Relaxed crystal structures

Fe4Ni (I4/m), relaxed in r2SCAN:
{"group": "I4/m", "cell": {"a": 6.339, "c": 2.889}, "sites": [["Ni", "2a", 0, 0, 0], ["Fe", "8h", 0.1998, 0.3994, 0]]}

Gd3Tl5 (Cmcm), relaxed in r2SCAN:
{"group": "Cmcm", "cell": {"a": 10.13, "b": 8.196, "c": 10.483}, "sites": [["Gd", "4c", 0, 0.1181, 0.25], ["Gd", "8e", 0.2937, 0, 0], ["Tl", "4c", 0, 0.5031, 0.25], ["Tl", "8f", 0, 0.1967, 0.5412], ["Tl", "8g", 0.2184, 0.7885, 0.25]]}
